Relaxed structures: P4/mmm TiAlN2(001) [rock salt (100)] on P63/mmc MoSe2(0001)

8 cells of TiAlN2(001) on 7 of MoSe2(0001), with [010] along [1-100]; the film is strained by −0.9% and −1.9% in the plane and +1.4% along its normal. The learned potential PET-MAD placed the film on the substrate, for up to three pairs of terminations. DFT then relaxed up to 6 Å on each side of the interface, with the rest of the substrate held and the rest of the film rigid, and the same atoms of each slab alone.

The strained slab of P4/mmm TiAlN2(001) [rock salt (100)] alone (24 Al, 48 N and 24 Ti atoms), relaxed in r2SCAN+rVV10:
96
Lattice="0 5.733 0 -11.5849 -2.8665 0 0 0 24" pbc="T T F"
Ti -10.49 -0.946 6.728
Ti -7.593 -0.946 6.727
Ti -4.697 -0.946 6.727
N -9.041 0.488 6.671
N -6.145 0.488 6.671
N -3.249 0.488 6.671
N -0.353 0.488 6.671
Ti -10.49 1.921 6.727
Ti -7.593 1.921 6.727
Ti -4.697 1.921 6.728
Ti -1.801 1.921 6.728
N -9.041 3.354 6.672
N -6.145 3.354 6.671
N -3.249 3.354 6.671
N -0.353 3.354 6.671
Ti -1.801 4.787 6.728
N -10.489 -0.946 8.77
N -7.593 -0.946 8.77
N -4.697 -0.945 8.77
Al -9.041 0.488 8.783
Al -6.145 0.488 8.784
Al -3.249 0.488 8.783
Al -0.353 0.488 8.783
N -10.489 1.921 8.77
N -7.593 1.921 8.77
N -4.697 1.921 8.77
N -1.801 1.921 8.77
Al -9.041 3.354 8.783
Al -6.145 3.354 8.783
Al -3.249 3.354 8.784
Al -0.352 3.354 8.783
N -1.801 4.787 8.77
Ti -10.489 -0.946 10.892
Ti -7.593 -0.946 10.892
Ti -4.697 -0.946 10.892
N -9.041 0.488 10.881
N -6.145 0.488 10.881
N -3.248 0.488 10.881
N -0.352 0.488 10.881
Ti -10.489 1.921 10.892
Ti -7.593 1.921 10.892
Ti -4.697 1.921 10.892
Ti -1.8 1.921 10.892
N -9.041 3.354 10.881
N -6.145 3.354 10.881
N -3.248 3.354 10.881
N -0.352 3.354 10.881
Ti -1.8 4.787 10.892
N -10.489 -0.946 13
N -7.593 -0.946 13
N -4.696 -0.946 13
Al -9.041 0.487 13
Al -6.144 0.487 13
Al -3.248 0.487 13
Al -0.352 0.487 13
N -10.489 1.921 13
N -7.593 1.921 13
N -4.696 1.921 13
N -1.8 1.921 13
Al -9.041 3.354 13
Al -6.144 3.354 13
Al -3.248 3.354 13
Al -0.352 3.354 13
N -1.8 4.787 13
Ti -10.489 -0.946 15.107
Ti -7.592 -0.946 15.107
Ti -4.696 -0.946 15.107
N -9.041 0.487 15.104
N -6.144 0.487 15.104
N -3.248 0.487 15.104
N -0.352 0.487 15.104
Ti -10.489 1.92 15.107
Ti -7.592 1.92 15.107
Ti -4.696 1.92 15.107
Ti -1.8 1.92 15.107
N -9.041 3.353 15.104
N -6.144 3.353 15.104
N -3.248 3.353 15.104
N -0.352 3.353 15.104
Ti -1.8 4.787 15.107
Al -9.041 0.49 17.204
Al -6.145 0.49 17.204
Al -3.249 0.49 17.204
Al -0.353 0.49 17.204
Al -9.041 3.356 17.204
Al -6.145 3.356 17.204
Al -3.249 3.357 17.204
Al -0.353 3.356 17.204
N -10.493 -0.945 17.29
N -7.597 -0.945 17.29
N -4.7 -0.945 17.29
N -10.493 1.921 17.29
N -7.597 1.921 17.29
N -4.7 1.921 17.29
N -1.804 1.921 17.29
N -1.804 4.788 17.29

The interface (24 Al, 28 Mo, 48 N, 56 Se and 24 Ti atoms), relaxed in r2SCAN+rVV10:
180
Lattice="0 5.733 0 -11.5849 -2.8665 0 0 0 50.4" pbc="T T F"
Se -9.925 -1.911 7.089
Se -11.58 0.955 7.089
Se -8.27 0.955 7.089
Se -4.96 0.955 7.089
Se -1.65 0.955 7.089
Se -6.615 3.822 7.089
Se -3.305 3.822 7.089
Mo -11.582 -0.956 8.744
Mo -8.272 -0.956 8.744
Mo -4.962 -0.956 8.744
Mo -9.927 1.91 8.744
Mo -6.617 1.91 8.744
Mo -3.307 1.91 8.744
Mo -1.652 4.777 8.744
Se -9.928 -1.912 10.393
Se -11.583 0.954 10.393
Se -8.273 0.954 10.393
Se -4.963 0.954 10.393
Se -1.653 0.954 10.393
Se -6.617 3.821 10.393
Se -3.308 3.821 10.393
Se -8.275 -0.956 13.678
Se -4.965 -0.956 13.678
Se -9.93 1.911 13.678
Se -6.62 1.911 13.678
Se -3.31 1.911 13.678
Se 0 1.911 13.678
Se -1.655 4.777 13.678
Mo -9.93 -1.911 15.337
Mo -8.275 0.955 15.337
Mo -4.965 0.956 15.337
Mo -1.655 0.956 15.337
Mo -6.62 3.822 15.337
Mo -3.31 3.822 15.337
Mo 0 3.822 15.337
Se -8.275 -0.956 16.996
Se -4.965 -0.956 16.996
Se -9.93 1.911 16.996
Se -6.62 1.911 16.996
Se -3.31 1.911 16.996
Se 0 1.911 16.996
Se -1.655 4.777 16.996
Se -9.93 -1.911 20.241
Se -8.275 0.955 20.241
Se -4.965 0.956 20.241
Se -1.655 0.956 20.241
Se -6.62 3.822 20.241
Se -3.31 3.822 20.241
Se 0 3.822 20.241
Mo -8.275 -0.956 21.9
Mo -4.965 -0.956 21.9
Mo -9.93 1.911 21.9
Mo -6.62 1.911 21.9
Mo -3.31 1.911 21.9
Mo 0 1.911 21.9
Mo -1.655 4.777 21.9
Se -9.93 -1.911 23.559
Se -8.275 0.955 23.559
Se -4.965 0.956 23.559
Se -1.655 0.956 23.559
Se -6.62 3.822 23.559
Se -3.31 3.822 23.559
Se 0 3.822 23.559
Se -8.283 -0.95 26.68
Se -4.981 -0.957 26.684
Se -11.583 -0.944 26.68
Se -9.918 1.904 26.685
Se -6.599 1.909 26.684
Se -3.297 1.916 26.681
Se -1.661 4.77 26.685
Mo -9.934 -1.916 28.336
Mo -4.943 0.949 28.345
Mo -1.646 0.95 28.336
Mo -11.582 0.961 28.348
Mo -8.251 0.955 28.345
Mo -6.638 3.817 28.345
Mo -3.329 3.823 28.346
Se -11.583 -0.955 29.997
Se -8.312 -0.953 29.999
Se -5.018 -0.949 29.995
Se -9.898 1.922 29.976
Se -6.563 1.917 29.995
Se -3.27 1.913 29.999
Se -1.68 4.788 29.975
Al -8.681 -0.951 32.77
Al -5.775 -0.95 32.814
Al -5.821 1.917 32.811
Al -2.915 1.915 32.769
Al -0.005 1.914 32.76
N -10.146 -2.381 32.865
N -10.146 0.48 32.861
N -7.25 0.482 32.853
N -4.347 0.484 32.85
N -1.451 0.485 32.865
Al -8.712 1.917 32.882
N -4.346 3.348 32.854
N -1.45 3.346 32.861
N -7.249 3.351 32.85
Al -2.884 4.783 32.884
Al -0.006 4.782 32.915
Ti -10.143 -2.366 34.974
N -8.69 -0.951 35.014
N -5.794 -0.951 34.996
Ti -10.14 0.465 34.973
Ti -7.245 0.476 34.965
Ti -4.352 0.491 34.965
Ti -1.456 0.501 34.975
N -8.696 1.917 34.992
N -5.802 1.917 34.997
N -2.906 1.916 35.014
N -0.006 1.916 35.023
Ti -4.35 3.341 34.966
Ti -1.453 3.331 34.974
Ti -7.245 3.357 34.966
N -2.9 4.783 34.992
N -0.006 4.783 34.996
N -10.141 -2.386 37.12
Al -8.691 -0.95 37.098
Al -5.796 -0.95 37.094
N -10.141 0.486 37.12
N -7.245 0.484 37.117
N -4.351 0.482 37.117
N -1.455 0.48 37.121
Al -8.694 1.916 37.092
Al -5.8 1.916 37.094
Al -2.905 1.916 37.099
Al -0.005 1.917 37.102
N -7.245 3.349 37.117
N -4.351 3.351 37.117
N -1.454 3.352 37.12
Al -2.902 4.783 37.092
Al -0.006 4.783 37.091
Ti -10.142 -2.383 39.228
N -8.694 -0.95 39.228
N -5.798 -0.95 39.228
Ti -10.142 0.483 39.228
Ti -7.246 0.483 39.228
Ti -4.35 0.483 39.228
Ti -1.454 0.483 39.228
N -8.694 1.916 39.228
N -5.798 1.916 39.228
N -2.902 1.916 39.228
N -0.006 1.916 39.228
Ti -7.246 3.35 39.228
Ti -4.35 3.35 39.228
Ti -1.454 3.35 39.228
N -2.902 4.783 39.228
N -0.006 4.783 39.228
N -10.144 -2.383 41.326
Al -8.694 -0.949 41.326
Al -5.797 -0.949 41.326
N -10.144 0.484 41.326
N -7.247 0.484 41.326
N -4.351 0.484 41.326
N -1.455 0.484 41.326
Al -8.694 1.917 41.326
Al -5.797 1.917 41.326
Al -2.901 1.917 41.326
Al -0.005 1.917 41.326
N -7.247 3.35 41.326
N -4.351 3.35 41.326
N -1.455 3.35 41.326
Al -2.901 4.784 41.326
Al -0.005 4.784 41.326
Ti -10.144 -2.383 43.353
N -8.696 -0.949 43.414
N -5.799 -0.949 43.414
Ti -10.144 0.483 43.353
Ti -7.248 0.483 43.353
Ti -4.351 0.483 43.353
Ti -1.455 0.483 43.353
N -8.696 1.917 43.414
N -5.799 1.917 43.414
N -2.903 1.917 43.414
N -0.007 1.917 43.414
Ti -7.248 3.35 43.353
Ti -4.351 3.35 43.353
Ti -1.455 3.35 43.353
N -2.903 4.784 43.414
N -0.007 4.784 43.414

The strained slab of P4/mmm TiAlN2(001) [rock salt (100)] alone (24 Al, 48 N and 24 Ti atoms), relaxed in r2SCAN+rVV10:
96
Lattice="0 5.733 0 -11.5849 -2.8665 0 0 0 24" pbc="T T F"
N -10.141 -2.383 6.68
N -10.141 0.483 6.68
N -7.245 0.483 6.68
N -4.349 0.483 6.68
N -1.453 0.483 6.68
N -7.245 3.349 6.68
N -4.349 3.35 6.68
N -1.453 3.35 6.68
Al -8.693 -0.95 6.785
Al -5.797 -0.95 6.785
Al -8.693 1.916 6.785
Al -5.797 1.916 6.785
Al -2.901 1.916 6.785
Al -0.004 1.916 6.785
Al -2.901 4.783 6.785
Al -0.004 4.783 6.785
Ti -10.141 -2.383 8.862
N -8.693 -0.95 8.86
N -5.797 -0.95 8.86
Ti -10.141 0.483 8.862
Ti -7.245 0.483 8.862
Ti -4.349 0.483 8.862
Ti -1.452 0.483 8.862
N -8.693 1.916 8.86
N -5.797 1.916 8.86
N -2.901 1.916 8.86
N -0.004 1.916 8.86
Ti -7.245 3.35 8.862
Ti -4.349 3.35 8.862
Ti -1.452 3.35 8.862
N -2.901 4.783 8.86
N -0.004 4.783 8.86
N -10.141 -2.384 10.989
Al -8.693 -0.95 10.977
Al -5.797 -0.95 10.977
N -10.141 0.483 10.989
N -7.245 0.483 10.989
N -4.348 0.483 10.989
N -1.452 0.483 10.989
Al -8.693 1.916 10.977
Al -5.797 1.916 10.977
Al -2.9 1.916 10.977
Al -0.004 1.916 10.977
N -7.245 3.35 10.989
N -4.348 3.349 10.989
N -1.452 3.349 10.989
Al -2.9 4.783 10.977
Al -0.004 4.783 10.977
Ti -10.141 -2.384 13.101
N -8.693 -0.95 13.101
N -5.796 -0.95 13.101
Ti -10.141 0.483 13.101
Ti -7.245 0.483 13.101
Ti -4.348 0.483 13.101
Ti -1.452 0.483 13.101
N -8.693 1.916 13.101
N -5.796 1.916 13.101
N -2.9 1.916 13.101
N -0.004 1.916 13.101
Ti -7.245 3.349 13.101
Ti -4.348 3.349 13.101
Ti -1.452 3.349 13.101
N -2.9 4.783 13.101
N -0.004 4.783 13.101
N -10.142 -2.383 15.199
Al -8.692 -0.949 15.199
Al -5.796 -0.949 15.199
N -10.142 0.484 15.199
N -7.246 0.484 15.199
N -4.35 0.484 15.199
N -1.454 0.484 15.199
Al -8.692 1.917 15.199
Al -5.796 1.917 15.199
Al -2.9 1.917 15.199
Al -0.003 1.917 15.199
N -7.246 3.35 15.199
N -4.35 3.35 15.199
N -1.454 3.35 15.199
Al -2.9 4.784 15.199
Al -0.003 4.784 15.199
Ti -10.142 -2.384 17.226
Ti -10.142 0.483 17.226
Ti -7.246 0.483 17.226
Ti -4.35 0.483 17.226
Ti -1.454 0.483 17.226
Ti -7.246 3.35 17.226
Ti -4.35 3.35 17.226
Ti -1.454 3.35 17.226
N -8.694 -0.949 17.288
N -5.798 -0.949 17.288
N -8.694 1.917 17.288
N -5.798 1.917 17.288
N -2.902 1.917 17.288
N -0.005 1.917 17.288
N -2.902 4.784 17.288
N -0.005 4.784 17.288
